Relaxed structures: amorphous SiO2/HfO2 with an oxide layer of 75% Ra and 25% Ce

Each slab has the added oxide between SiO2 below and HfO2 above. Learned potentials melted, quenched and relaxed it. DFT then relaxed only its middle, for up to 12 steps.

A slab (Ce2Hf24O106Ra6Si24), relaxed in r2SCAN:
162
Lattice="10.5 0 0 0 10.5 0 0 0 30" pbc="T T F"
O 2.996 5.014 5.059
O 5.246 6.572 5.399
O 5.366 3.873 5.459
Si 4.455 5.193 5.761
O 0.257 4.085 6.023
O 7.318 8.254 5.994
Si 1.819 4.564 6.126
O 7.016 1.911 6.198
O 10.146 8.079 6.348
Si 5.887 7.631 6.484
O 3.101 0.407 6.58
O 2.465 3.141 6.647
Si 5.922 2.995 6.719
O 4.772 8.794 6.737
O 1.563 6.036 6.789
Si 8.675 8.676 6.832
O 8.685 10.321 6.88
Si 8.118 1.306 7.232
Si 0.922 7.451 7.228
O 2.119 8.527 7.166
Si 3.167 1.871 7.327
O 9.255 2.443 7.343
Si 3.418 9.474 7.313
O 4.248 5.209 7.419
O 4.739 2.2 7.476
Si 10.026 3.853 7.476
O 6.521 4.073 7.81
O 9.201 5.213 7.877
O 6.17 6.789 7.857
Si 5.619 5.339 8.33
O 8.483 7.932 8.257
O 7.323 1.287 8.647
O 0.644 3.569 8.63
O 0.328 7.123 8.722
O 2.486 1.594 8.783
Si 9.276 6.598 8.775
O 3.622 9.763 8.915
O 0.047 1.017 9.721
Si 2.88 0.378 9.855
Si 0.155 2.644 9.919
O 5.358 5.274 9.876
Si 7.752 1.849 10.142
O 9.028 2.879 10.174
O 8.786 6.58 10.316
O 2.867 5.61 10.459
Ce 10.188 9.6 10.612
O 6.514 2.673 10.747
O 1.855 9.892 10.681
O 0.279 5.169 10.813
O 3.805 1.117 10.962
O 1.28 3.033 11.034
O 7.979 0.551 11.142
Si 4.436 5.24 11.222
Si 1.776 4.632 11.303
Si 9.889 6.296 11.548
O 0.392 7.642 11.477
O 3.541 3.763 11.611
O 4.467 6.707 12.016
Ce 2.538 7.563 12.142
Si 3.692 2.21 12.15
O 5.737 4.681 12.242
Si 6.343 3.198 12.272
O 9.214 9.382 12.452
O 1.884 5.465 12.736
Si 7.878 10.288 12.674
O 5.166 2.219 12.912
O 9.24 6.072 12.95
O 7.734 3.221 13.069
O 6.601 9.461 13.088
O 2.525 1.844 13.164
O 10.306 2.414 13.546
O 2.847 9.1 13.55
Ra 6.853 6.707 13.665
O 8.171 0.852 13.881
Si 8.749 2.377 14.064
Si 1.232 1.843 14.209
O 0.945 0.258 14.44
Si 1.805 9.416 14.822
Ra 5.007 0.227 15.122
O 0.846 8.179 15.091
Ra 0.888 5.331 15.297
O 1.653 2.674 15.47
O 8.561 2.88 15.55
O 2.756 9.632 16.114
O 7.438 5.822 16.15
O 2.952 6.603 16.637
Ra 8.821 8.654 16.556
Hf 8.029 4.222 17.062
O 5.939 9.483 17.11
O 0.224 6.918 17.293
Hf 1.948 8.066 17.407
O 10.013 4.376 17.451
O 6.38 3.229 17.76
O 0.493 9.652 17.784
Ra 0.854 2.135 17.985
Ra 5.145 6.136 18.149
O 3.542 8.407 18.818
O 8.221 5.108 18.948
Hf 5.249 9.688 18.912
O 3.928 0.931 19.002
Hf 10.226 5.944 18.955
O 3.981 3.983 19.127
O 9.043 7.863 19.186
O 9.4 0.694 19.261
Hf 5.334 2.48 19.323
O 6.481 0.639 19.608
O 1.162 7.608 19.562
O 1.213 4.881 19.655
O 6.301 8.267 19.735
Hf 10.367 9.41 19.656
O 1.711 2.399 20.48
O 6.794 2.872 20.611
Hf 8.14 1.105 20.72
Hf 2.743 4.206 20.669
Hf 2.792 8.026 20.714
Hf 2.885 0.893 20.824
Hf 7.8 7.614 20.816
O 1.509 9.857 20.756
Hf 7.951 4.468 20.854
O 6.693 5.974 21.07
O 3.54 6.176 21.071
O 9.361 6.095 21.166
O 4.097 9.604 21.204
O 8.935 9.604 21.242
O 4.172 2.527 21.264
O 9.23 2.727 21.261
O 2.834 0.893 22.898
O 8.085 0.893 22.887
O 2.835 4.372 22.896
O 8.086 4.371 22.889
O 2.847 7.882 22.893
O 8.098 7.882 22.884
O 0.115 0.884 23.094
O 5.363 0.884 23.093
O 0.115 4.377 23.094
O 5.364 4.377 23.093
O 0.126 7.88 23.084
O 5.374 7.881 23.081
Hf 4.247 2.631 23.384
Hf 9.498 2.63 23.377
Hf 4.259 6.13 23.375
Hf 9.511 6.128 23.37
Hf 4.258 9.631 23.377
Hf 9.511 9.631 23.369
Hf 1.588 0.881 24.485
Hf 6.842 0.882 24.476
Hf 1.59 4.377 24.484
Hf 6.842 4.377 24.477
Hf 1.596 7.879 24.477
Hf 6.848 7.88 24.469
O 2.893 6.129 24.848
O 8.143 6.129 24.839
O 2.892 9.633 24.849
O 8.143 9.633 24.838
O 0.441 2.63 24.907
O 2.884 2.633 24.866
O 5.693 2.632 24.905
O 8.135 2.632 24.856
O 0.452 6.133 24.901
O 5.703 6.135 24.897
O 0.451 9.627 24.9
O 5.704 9.628 24.899

A slab (Ce2Hf24O106Ra6Si24), relaxed in r2SCAN:
162
Lattice="10.5 0 0 0 10.5 0 0 0 30" pbc="T T F"
O 10.183 8.895 5.176
O 0.717 1.18 5.399
O 9.416 6.224 5.447
O 10.373 3.712 5.524
O 7.665 4.291 5.796
O 4.187 0.811 5.893
O 5.076 3.48 5.939
Si 9.2 7.764 5.941
Si 0.645 10.102 5.871
O 7.568 8.087 5.995
O 2.205 9.547 6.026
O 2.51 2.918 6.075
Si 9.216 4.729 6.1
Si 0.905 2.618 6.201
O 4.89 8.663 6.348
Si 3.995 2.358 6.467
Si 6.223 4.49 6.544
O 5.842 6.102 6.506
Si 3.746 9.859 6.567
Si 6.169 7.696 6.804
O 10.27 10.38 7.204
O 9.73 7.758 7.476
O 9.373 4.705 7.73
O 0.59 2.769 7.821
O 4.166 2.169 8.088
O 6.368 3.982 8.072
Si 9.988 9.17 8.218
O 3.679 10.112 8.187
O 6.127 0.39 8.369
O 6.428 7.874 8.428
Si 10.389 3.931 8.743
Si 4.596 0.791 8.85
O 0.977 9.071 8.838
O 8.571 9.499 8.895
O 3.929 4.669 9.047
Si 7.435 0.125 9.327
O 1.223 4.658 9.348
O 2.407 6.849 9.331
O 8.212 1.54 9.413
Si 5.517 4.379 9.402
Si 2.631 5.305 9.746
O 6.037 5.773 10.019
Si 6.25 7.376 9.967
Si 1.518 8.038 9.984
O 9.649 3.572 10.099
O 4.336 0.748 10.422
O 5.723 3.235 10.516
O 0.12 7.404 10.65
O 7.742 7.586 10.61
Si 8.87 2.3 10.666
O 5.012 8.136 10.666
O 6.799 10.373 10.836
O 2.526 8.661 11.077
O 9.92 1.288 11.383
O 2.908 5.179 11.406
Si 9.156 7.665 11.395
Si 5.394 0.327 11.57
O 7.88 2.922 11.756
O 9.249 9.236 11.882
Si 3.855 8.384 12.043
Si 6.284 3.109 12.12
Si 9.829 0.123 12.493
O 5.629 1.63 12.492
O 5.449 4.549 12.552
Si 4.045 5.388 12.577
O 4.768 9.697 12.565
O 9.007 6.734 12.678
O 4.427 6.946 12.692
O 0.797 10.374 13.099
O 2.689 8.454 13.51
O 8.725 0.545 13.601
Ra 0.754 5.76 13.564
O 6.823 3.163 13.894
O 3.528 4.926 14.051
Si 1.384 9.234 14.138
Ra 7.664 8.448 14.198
O 0.186 8.208 14.575
Hf 8.031 1.858 14.968
Ce 5.527 4.484 15.097
O 1.817 10.001 15.506
O 9.637 2.516 15.747
O 7.105 5.794 15.881
O 7.532 0.214 15.989
O 1.131 5.404 16.209
O 6.765 2.929 16.39
O 4.546 6.119 16.721
Ra 3.76 8.819 16.717
O 3.955 3.485 16.757
Ra 1.567 1.607 16.865
O 6.517 8.419 17.123
Hf 2.688 5.17 17.256
Ra 10.487 8.103 17.347
O 5.061 0.738 17.445
Hf 6.427 6.498 17.631
Ra 9.132 4.079 17.744
Hf 5.444 2.637 17.833
Hf 6.942 10.275 17.81
O 1.817 9.635 18.425
O 6.199 4.547 18.494
O 2.267 6.686 18.493
O 8.311 6.55 18.635
O 1.817 3.981 18.667
O 8.81 10.102 18.668
O 7.007 1.577 19.023
O 5.348 6.749 19.53
O 5.612 9.695 19.474
O 2.285 1.423 19.663
O 9.934 2.428 19.718
O 4.896 2.879 19.977
Hf 8.997 0.782 20.233
Hf 5.486 4.851 20.346
O 0.141 7.651 20.282
Hf 2.031 9.976 20.271
Hf 1.878 6.592 20.441
Hf 5.528 1.042 20.524
Ce 1.438 3.062 20.534
Hf 8.728 6.882 20.584
O 3.152 8.172 20.691
Hf 5.299 8.282 20.793
O 0.203 0.009 21.042
O 0.428 5.119 21.039
O 3.549 5.211 21.036
O 7.315 8.111 20.975
O 7.306 5.252 21.084
O 3.892 0.026 21.151
O 7.257 0.348 21.204
O 1.973 1.403 22.717
O 5.472 1.4 22.717
O 8.978 1.405 22.719
O 5.475 6.649 22.713
O 1.971 6.652 22.715
O 8.983 6.655 22.716
O 1.969 4.125 22.914
O 5.471 4.122 22.91
O 8.973 4.125 22.91
O 1.974 9.375 22.916
O 5.473 9.373 22.911
O 8.975 9.375 22.915
Hf 0.221 5.242 23.199
Hf 3.72 5.237 23.195
Hf 7.221 5.237 23.198
Hf 0.224 10.49 23.203
Hf 3.722 10.489 23.202
Hf 7.222 10.487 23.202
Hf 1.968 2.652 24.302
Hf 5.469 2.651 24.302
Hf 8.972 2.654 24.302
Hf 1.973 7.901 24.302
Hf 5.473 7.899 24.3
Hf 8.975 7.903 24.304
O 0.222 1.361 24.675
O 3.72 1.356 24.675
O 7.218 1.356 24.673
O 0.218 3.803 24.729
O 3.721 3.797 24.723
O 7.22 3.798 24.725
O 0.222 6.609 24.676
O 3.724 6.604 24.669
O 7.223 6.606 24.669
O 3.724 9.046 24.727
O 7.221 9.047 24.728
O 0.224 9.051 24.732

A slab (Ce2Hf24O106Ra6Si24), relaxed in r2SCAN:
162
Lattice="10.5 0 0 0 10.5 0 0 0 30" pbc="T T F"
O 1.71 0.561 5.249
O 2.025 3.406 5.376
O 2.77 6.049 5.639
O 9.518 6.581 5.629
O 8.828 3.955 5.687
O 10.242 9.147 5.723
O 4.935 7.755 5.752
O 2.35 8.626 5.757
Si 1.447 2 5.97
O 10.325 1.927 6.093
Si 1.227 9.735 6.092
O 7.623 1.511 6.197
Si 3.375 7.465 6.207
O 7.717 8.217 6.303
Si 2.111 4.739 6.353
Si 9.323 7.994 6.411
Si 8.882 2.516 6.464
Si 9.522 5.212 6.471
Si 6.15 8.318 6.723
O 5.924 9.937 6.816
O 0.576 4.932 6.851
Si 6.875 0.625 7.364
O 2.175 1.933 7.427
O 3.033 4.495 7.648
O 1.116 10.161 7.682
O 8.635 5.38 7.839
O 3.365 7.484 7.832
O 9.944 7.774 7.917
O 8.842 2.826 8.062
O 5.944 7.46 8.103
O 8.086 10.448 8.209
O 5.98 1.523 8.356
Si 1.67 0.915 8.579
Si 8.258 4.146 8.814
Si 4.543 7.228 8.922
O 6.67 3.954 9.037
Si 3.334 4.551 9.238
O 0.167 1.14 9.296
Si 9.229 0.256 9.443
Si 5.718 2.699 9.44
Si 0.106 8.054 9.418
O 2.836 0.351 9.548
O 4.175 3.202 9.54
O 4.368 5.79 9.614
O 1.647 8.528 9.699
O 4.276 8.435 9.982
O 9.668 9.268 9.982
O 9.043 4.253 10.163
O 2.017 4.778 10.159
O 0.119 6.681 10.33
Si 2.909 9.373 10.327
O 8.413 0.978 10.625
O 6.128 2.235 10.917
Si 1.078 5.657 11.219
Si 7.429 1.678 11.722
Si 8.995 4.355 11.753
O 2.979 9.524 11.891
O 0.07 4.646 12.072
O 8.121 5.673 12.131
O 8.33 2.979 12.306
O 1.931 6.287 12.426
Ra 4.508 7.143 12.7
O 6.97 0.815 12.951
Ra 0.99 9.031 13.621
Si 8.016 6.204 13.674
O 8.467 7.784 13.759
O 6.513 6.149 14.235
O 0.394 2.93 14.317
O 8.877 5.159 14.581
Ra 4.569 0.534 14.693
Ce 1.102 5.082 14.749
O 3.451 8.332 14.702
Ra 8.599 1.616 14.865
O 1.848 0.647 15.072
O 2.729 3.162 15.171
O 0.339 6.887 15.198
Si 8.291 8.638 15.171
Si 1.437 2.164 15.316
O 9.475 9.683 15.285
O 5.654 3.575 15.376
O 6.817 9.329 15.409
O 3.035 5.636 15.938
Ce 7.115 4.957 16.178
Hf 3.368 7.595 16.48
O 8.301 7.604 16.474
Hf 4.089 3.74 16.647
O 0.744 2.368 16.791
O 8.333 3.2 16.866
O 5.363 6.817 17.011
O 1.553 8.187 17.084
O 0.553 5.126 17.16
Hf 10.3 7.222 17.234
O 4.452 9.302 17.159
Hf 6.283 8.691 17.311
O 4.102 1.964 17.393
O 5.808 4.371 17.762
Hf 9.947 3.529 17.919
Ra 2.011 0.257 18.211
O 8.594 5.509 18.245
O 7.056 10.296 18.424
O 3.586 4.546 18.677
O 9.863 8.846 18.663
O 9.924 1.424 18.81
Hf 5.179 5.937 18.954
O 3.337 7.089 18.97
O 0.29 6.611 19.11
O 6.534 7.602 19.074
Hf 1.847 5.353 19.285
Hf 8.769 10.352 19.349
Ra 5.969 2.302 19.481
O 0.911 3.644 19.577
Si 8.195 5.117 19.797
O 8.854 3.621 19.879
O 6.613 4.925 20.045
Hf 10.24 7.804 20.587
O 1.453 8.833 20.628
Hf 10.37 2.218 20.701
Hf 3.233 8.013 20.777
O 8.435 8.889 20.815
O 4.807 9.376 20.766
Hf 6.455 8.293 20.902
O 8.743 6.161 20.958
O 4.999 6.692 21.038
O 8.665 1 21.053
O 1.365 1.074 21.065
O 1.792 6.185 21.103
O 3.275 2.202 22.747
O 10.268 2.206 22.741
O 3.283 7.45 22.742
O 6.79 7.457 22.746
O 10.274 7.452 22.737
O 6.775 2.209 22.752
O 3.28 4.923 22.943
O 6.779 4.929 22.949
O 10.278 4.923 22.939
O 3.282 10.175 22.934
O 6.78 10.179 22.942
O 10.276 10.178 22.931
Hf 1.528 0.79 23.22
Hf 5.03 0.793 23.233
Hf 8.528 0.797 23.226
Hf 1.529 6.036 23.224
Hf 5.03 6.041 23.231
Hf 8.532 6.045 23.228
Hf 3.275 3.452 24.335
Hf 6.777 3.459 24.339
Hf 10.275 3.453 24.331
Hf 3.281 8.704 24.325
Hf 6.785 8.707 24.331
Hf 10.28 8.706 24.321
O 1.52 2.156 24.696
O 5.023 2.159 24.709
O 8.528 2.164 24.704
O 1.529 7.409 24.69
O 5.035 7.409 24.701
O 8.539 7.413 24.703
O 1.531 9.85 24.745
O 1.527 4.6 24.758
O 5.024 4.602 24.763
O 8.529 4.607 24.76
O 5.03 9.85 24.755
O 8.533 9.857 24.753

A slab (Ce2Hf24O106Ra6Si24), relaxed in r2SCAN:
162
Lattice="10.5 0 0 0 10.5 0 0 0 30" pbc="T T F"
O 8.546 9.016 5.177
O 9.991 1.163 5.374
O 8.214 6.169 5.407
O 1.482 3.083 5.803
O 9.409 3.753 5.82
Si 7.879 7.685 5.941
Si 9.007 10.452 5.929
O 6.736 4.058 6.003
O 7.59 0.715 6.146
O 2.165 5.665 6.086
O 6.249 7.796 6.096
Si 10.462 2.546 6.163
Si 8.198 4.75 6.25
O 4.088 3.887 6.423
O 3.49 7.952 6.39
Si 2.477 4.132 6.571
O 5.176 10.099 6.612
Si 4.969 8.501 6.834
Si 2.273 7.023 6.984
O 0.841 7.789 7.034
Si 5.566 3.624 7.052
Si 6.334 0.602 7.164
O 9.816 9.944 7.254
O 5.664 2.043 7.364
O 8.616 7.689 7.379
O 10.492 2.224 7.746
Si 10.016 8.405 7.755
O 8.33 4.993 7.867
O 2.137 4.033 8.156
O 4.992 8.235 8.423
O 6.987 0.029 8.529
O 5.89 4.426 8.45
O 2.608 6.528 8.509
O 2.266 1.46 8.646
Si 1.236 2.701 8.694
Si 7.31 4.896 9.131
O 10.351 8.412 9.33
O 4.286 10.441 9.288
Si 3.271 1.043 9.838
Si 4.528 8.943 9.832
O 7.251 6.308 9.909
Si 7.741 0.022 9.964
O 9.261 0.677 10.03
O 7.741 3.628 9.998
Si 2.704 6.618 10.1
O 0.528 2.762 10.186
O 3.969 2.354 10.417
O 3.249 8.121 10.378
O 7.793 8.959 10.432
O 3.557 5.459 10.773
O 1.2 6.588 10.757
Si 0.144 7.81 10.786
O 2.43 0.221 10.943
O 6.922 1.136 10.85
Si 10.009 1.758 11.013
Si 7.696 7.42 11.032
Si 7.379 2.654 11.229
O 5.39 9.082 11.215
O 9.29 7.13 11.369
O 0.685 8.913 11.845
O 8.884 2.555 11.895
Ce 4.117 3.77 11.976
Si 1.428 10.325 12.107
O 0.323 0.993 12.166
O 6.322 3.326 12.211
O 6.886 7.066 12.366
Si 5.599 9.429 12.812
O 4.842 0.372 13.086
O 7.164 9.7 13.212
O 3.198 2.4 13.44
O 2.246 10.366 13.511
O 4.359 5.073 13.665
O 4.942 8.373 13.844
Si 3.528 0.88 13.905
Ra 9.666 5.997 13.9
Hf 5.665 6.467 14.057
Si 8.16 9.672 14.53
O 9.007 0.542 14.566
Ra 7.391 2.537 14.706
O 9.148 8.387 14.722
O 7.224 5.476 14.787
O 9.688 3.742 15.417
O 3.669 0.84 15.487
Ra 0.748 0.554 15.893
O 7.302 9.487 15.936
O 5.243 6.471 16.051
Ra 3.531 3.826 16.228
O 8.991 6.244 16.639
Ra 4.81 9.262 16.815
O 6.416 3.643 16.865
Hf 6.913 5.653 16.873
Hf 8.853 8.305 16.908
O 1.323 5.582 17.02
Hf 10.198 4.427 17.106
O 0.131 8.919 17.206
O 1.071 2.855 17.304
O 7.06 7.45 17.906
O 7.297 1.379 18.414
O 8.577 4.378 18.456
O 3.158 1.231 18.658
O 8.552 9.452 18.712
O 2.722 7.783 18.751
Hf 6.846 3.254 18.87
O 3.172 4.488 18.879
O 5.901 5.051 18.874
Hf 1.758 5.991 18.937
Hf 1.551 2.399 19.203
O 0.012 1.152 19.429
O 0.605 4.14 19.636
O 10.403 6.473 19.573
O 5.159 9.594 19.734
Hf 8.563 0.839 19.777
Ce 7.108 8.101 19.951
Ra 0.394 9 20.067
O 5.309 2.824 20.178
Hf 4.155 1.064 20.337
Hf 4.496 4.851 20.304
Hf 9.35 4.854 20.347
Hf 3.814 8.181 20.381
O 5.302 6.85 20.452
O 8.189 2.916 20.586
O 2.814 6.268 20.846
O 2.755 2.568 20.875
O 8.035 6.279 20.875
O 2.836 9.933 20.902
O 7.822 9.961 20.976
O 4.078 1.103 22.504
O 9.33 1.105 22.513
O 4.076 4.607 22.506
O 9.327 4.608 22.513
O 4.078 8.105 22.504
O 9.329 8.104 22.511
O 1.55 1.11 22.704
O 6.802 1.112 22.703
O 1.548 4.61 22.701
O 6.801 4.611 22.704
O 1.551 8.109 22.703
O 6.803 8.111 22.706
Hf 2.664 2.861 22.988
Hf 7.916 2.861 22.995
Hf 2.665 6.36 22.989
Hf 7.917 6.361 22.997
Hf 2.666 9.86 22.989
Hf 7.918 9.861 22.997
Hf 0.082 1.109 24.096
Hf 5.329 1.109 24.089
Hf 0.082 4.609 24.095
Hf 5.329 4.609 24.09
Hf 0.081 8.109 24.095
Hf 5.329 8.11 24.091
O 1.227 2.861 24.517
O 4.034 2.858 24.459
O 6.475 2.86 24.517
O 9.286 2.861 24.468
O 1.229 6.359 24.515
O 4.036 6.361 24.46
O 6.476 6.359 24.518
O 9.287 6.361 24.471
O 1.228 9.861 24.516
O 4.036 9.857 24.462
O 6.476 9.862 24.517
O 9.288 9.857 24.47

A slab (Ce2Hf24O106Ra6Si24), relaxed in r2SCAN:
162
Lattice="10.5 0 0 0 10.5 0 0 0 30" pbc="T T F"
O 1.194 2.421 5.279
O 9.444 0.815 5.639
O 3.773 2.955 5.704
O 1.853 4.984 5.662
O 1.628 7.661 5.757
O 5.391 8.342 5.913
O 7.312 9.922 5.938
Si 2.246 3.444 5.997
O 3.962 6.274 5.983
O 5.031 0.62 6.053
Si 0.433 1.247 6.101
O 1.341 10.381 6.058
O 9.752 8.802 6.227
Si 2.404 6.354 6.352
O 6.418 5.698 6.484
Si 0.856 8.887 6.495
Si 5.823 9.786 6.527
Si 8.786 10.09 6.49
Si 4.861 2.137 6.611
O 6.269 3.005 6.623
Si 5.295 6.881 6.627
Si 6.443 4.4 7.476
O 0.125 1.775 7.604
O 2.088 3.343 7.596
O 2.34 6.485 7.981
O 1.108 8.76 8.093
O 8.699 10.322 8.106
O 4.353 1.982 8.162
O 5.27 7.155 8.228
O 5.719 9.681 8.155
O 5.158 4.375 8.472
O 7.704 4.504 8.507
Si 0.986 2.712 8.584
Si 1.553 7.498 8.994
Si 5.941 8.342 9.084
O 8.586 2.074 9.232
O 0.121 3.906 9.231
Si 8.878 3.673 9.37
O 7.561 7.97 9.403
Si 8.429 0.477 9.549
O 10.381 7.317 9.544
O 2.075 1.916 9.588
Si 3.739 1.913 9.638
Si 4.451 4.613 9.978
O 6.925 0.445 10.179
Si 9.061 8.083 10.189
O 2.791 4.811 10.292
O 2.449 7.874 10.252
O 4.198 0.562 10.427
O 9.236 9.768 10.396
O 4.523 3.053 10.488
O 5.367 8.804 10.536
O 8.633 4.152 10.888
O 5.141 5.731 10.872
Si 5.603 10.408 10.896
O 10.091 1.983 11.398
O 8.936 7.457 11.7
Ra 1.181 0.03 11.788
Si 2.085 4.51 11.761
Si 9.781 3.433 11.912
O 0.472 4.579 11.863
Ce 3.77 7.429 12.08
O 2.389 3.001 12.286
O 5.841 0.041 12.502
O 2.57 5.64 12.829
Ra 7.057 5.422 12.862
O 3.425 9.619 12.925
Si 9.652 7.689 13.244
O 0.612 8.314 13.192
O 9.07 3.552 13.336
O 5.271 7.405 13.286
Si 4.466 0.17 13.527
O 4.145 1.753 13.604
Si 2.638 2.412 13.808
O 8.461 8.62 13.932
O 9.601 6.308 14.118
O 1.666 1.236 14.243
O 7.925 1.152 14.394
Hf 7.114 9.971 14.417
O 2.712 3.683 14.802
Ce 1.18 5.391 14.909
O 5.123 10.27 14.923
Hf 8.582 2.867 15.157
O 7.125 4.048 15.417
O 10.262 3.946 15.76
Ra 2.075 9.648 16.198
O 1.477 6.875 16.267
O 7.157 9.553 16.338
Ra 4.705 3.423 16.722
Ra 8.23 6.715 16.736
O 4.569 8.494 16.831
O 9.123 1.986 16.992
O 1.877 4.564 17.28
Si 5.826 9.439 17.297
Hf 0.333 3.307 17.615
O 5.721 5.638 17.755
O 1.502 1.571 17.884
O 5.39 0.324 18.006
O 10.366 7.868 18.165
O 6.505 8.264 18.297
Hf 1.285 6.328 18.354
Hf 4.577 7.097 18.371
O 10.143 5.046 18.46
O 2.533 8.053 18.587
Hf 8.626 1.229 18.773
O 6.991 2.134 19.146
O 3.623 2.589 19.259
O 3.246 5.677 19.318
O 10.104 2.296 19.475
O 8.579 9.898 19.521
Hf 1.75 1.49 19.839
Hf 5.202 1.359 19.887
O 4.621 8.384 19.887
Hf 9.991 8.48 19.996
O 3.321 0.188 20.145
Ra 7.888 4.722 20.073
O 8.45 7.317 20.185
Hf 6.76 8.44 20.291
Hf 2.79 8.769 20.472
Hf 3.55 4.186 20.564
O 1.044 7.162 20.569
O 0.89 10.092 20.58
O 1.756 3.296 20.791
O 5.436 3.313 20.801
O 6.034 6.659 20.826
O 6.1 10.321 20.817
O 4.475 1.526 22.388
O 9.725 1.527 22.387
O 4.474 5.029 22.387
O 9.724 5.029 22.385
O 4.473 8.526 22.386
O 9.724 8.529 22.385
O 1.753 1.52 22.583
O 7.002 1.521 22.584
O 1.752 5.019 22.582
O 7.003 5.019 22.585
O 1.752 8.52 22.582
O 7.002 8.52 22.582
Hf 0.64 3.27 22.871
Hf 5.89 3.271 22.872
Hf 0.64 6.77 22.869
Hf 5.89 6.77 22.871
Hf 0.639 10.27 22.871
Hf 5.889 10.27 22.87
Hf 3.225 1.519 23.973
Hf 8.476 1.521 23.972
Hf 3.225 5.019 23.972
Hf 8.476 5.02 23.971
Hf 3.225 8.518 23.971
Hf 8.475 8.52 23.971
O 4.52 3.274 24.343
O 9.771 3.275 24.341
O 4.521 6.775 24.344
O 9.771 6.775 24.341
O 4.521 10.272 24.343
O 9.771 10.275 24.344
O 2.079 3.269 24.397
O 7.33 3.27 24.399
O 2.08 6.769 24.395
O 7.331 6.77 24.396
O 2.08 10.269 24.397
O 7.33 10.27 24.395

A slab (Ce2Hf24O106Ra6Si24), relaxed in r2SCAN:
162
Lattice="10.5 0 0 0 10.5 0 0 0 30" pbc="T T F"
O 4.05 3.231 5.269
O 6.595 4.036 5.342
O 1.349 4.02 5.522
O 7.47 6.649 5.533
O 6.12 1.372 5.679
O 5.039 7.69 5.688
O 3.249 5.728 5.752
Si 5.555 2.891 5.854
O 9.084 4.483 5.941
O 6.96 9.418 5.889
Si 2.902 4.169 6.002
Si 7.578 5.099 6.106
Si 6.583 7.89 6.169
O 8.576 0.774 6.361
Si 0.034 3.964 6.506
Si 3.808 7.034 6.516
Si 7.029 0.372 6.615
O 2.605 8.134 6.626
O 0.008 2.388 6.894
O 0.534 10.145 6.858
Si 9.966 0.881 7.171
O 5.448 2.96 7.461
Si 1.488 8.949 7.512
O 2.979 3.756 7.593
O 6.995 5.216 7.642
O 0.316 5.029 7.698
O 6.71 7.757 7.793
O 4.504 6.445 7.89
O 0.514 7.755 8.068
O 6.599 0.377 8.24
Si 4.164 3.02 8.418
Si 6.077 6.374 8.36
O 2.411 9.719 8.598
O 9.461 0.794 8.7
Si 0.559 6.25 8.709
O 3.743 1.508 8.826
Si 7.881 0.313 9.369
Si 2.54 0.604 9.479
O 9.687 5.884 9.611
O 1.091 1.296 9.686
O 4.812 3.802 9.728
O 1.833 6.148 9.709
O 6.009 6.186 9.935
O 7.839 9.305 9.937
O 9.971 3.253 10.025
O 7.522 4.173 10.283
Si 10.05 1.67 10.382
Si 9.11 4.569 10.428
Si 5.984 4.655 10.509
O 8.301 1.315 10.566
O 3.171 0.236 10.918
O 2.706 8.189 11.11
Si 2.067 6.717 11.231
Si 8.055 8.796 11.489
O 8.41 7.232 11.631
Si 2.869 9.551 11.95
O 10.439 1.328 11.959
O 9.393 4.881 11.996
O 0.645 6.782 11.992
O 9.416 9.502 11.978
O 5.595 4.79 12.067
O 3.14 5.816 12.055
O 6.674 9.133 12.266
Si 9.582 6.445 12.471
O 1.497 9.848 12.763
Si 10.43 10.433 12.831
Si 4.538 5.702 12.952
O 4.076 9.494 13.018
O 5.214 7.169 13.285
Si 5.522 8.784 13.38
O 9.504 6.563 14.032
O 4.252 4.916 14.291
O 10.112 10.307 14.376
Ra 1.251 4.856 14.458
O 5.981 9.37 14.791
O 2.117 7.375 14.924
Ra 6.191 3.061 15.233
Ce 1.845 9.302 15.355
O 8.875 3.175 15.525
O 1.663 0.991 16.047
Ra 8.736 7.634 16.287
O 3.665 9.164 16.434
Ra 4.343 6.547 16.506
O 4.389 1.54 16.745
O 2.608 4.096 16.698
Hf 5.394 10.086 16.732
Ra 9.585 0.791 16.78
O 0.044 5.586 16.902
O 6.898 1.009 16.976
Hf 9.134 4.129 17.119
O 7.216 5.05 17.081
O 0.602 8.869 17.228
Hf 2.626 2.123 17.306
O 6.279 8.314 17.304
O 0.291 3.103 17.79
Hf 1.454 4.945 18.249
O 8.14 3.261 18.749
O 2.526 6.682 18.769
O 5.354 10.149 18.847
O 2.719 0.009 18.872
O 8.056 6.792 18.962
O 7.947 9.857 18.966
O 2.507 3.229 19.123
Hf 6.875 4.965 19.137
Hf 1.305 9.09 19.066
Ce 6.731 1.505 19.172
O 5.377 6.394 19.321
Hf 6.534 8.332 19.32
O 5.439 3.577 19.383
O 0.094 0.151 19.471
O 0.087 5.299 19.764
O 10.365 8.231 20.274
Ra 10.488 2.678 20.474
Hf 3.714 6.832 20.464
Hf 3.947 10.282 20.481
Hf 3.852 3.073 20.605
Hf 9.265 6.552 20.562
Hf 9.096 9.922 20.571
O 5.143 1.414 20.709
O 5.025 8.479 20.68
O 8.086 1.207 20.947
O 2.54 8.543 20.87
O 7.823 5.077 20.971
O 2.646 1.452 21.132
O 3.062 4.966 21.058
O 7.853 8.316 21.069
O 3.895 3.172 22.704
O 9.144 3.174 22.699
O 3.892 6.67 22.698
O 9.142 6.672 22.692
O 3.897 10.176 22.703
O 9.146 10.177 22.697
O 1.364 3.173 22.898
O 6.613 3.171 22.896
O 1.361 6.673 22.887
O 6.612 6.672 22.886
O 1.367 10.175 22.897
O 6.614 10.171 22.894
Hf 2.481 1.425 23.188
Hf 7.73 1.422 23.181
Hf 2.478 4.925 23.181
Hf 7.728 4.922 23.175
Hf 2.478 8.422 23.179
Hf 7.728 8.422 23.174
Hf 5.142 3.171 24.289
Hf 10.389 3.173 24.287
Hf 5.141 6.67 24.282
Hf 10.389 6.672 24.279
Hf 5.143 10.17 24.288
Hf 10.392 10.172 24.284
O 9.093 8.424 24.649
O 1.035 1.423 24.711
O 3.844 1.425 24.668
O 6.287 1.419 24.708
O 9.093 1.425 24.659
O 1.034 4.926 24.705
O 3.842 4.926 24.659
O 6.286 4.923 24.703
O 9.091 4.928 24.655
O 1.036 8.42 24.704
O 3.844 8.421 24.654
O 6.288 8.418 24.704
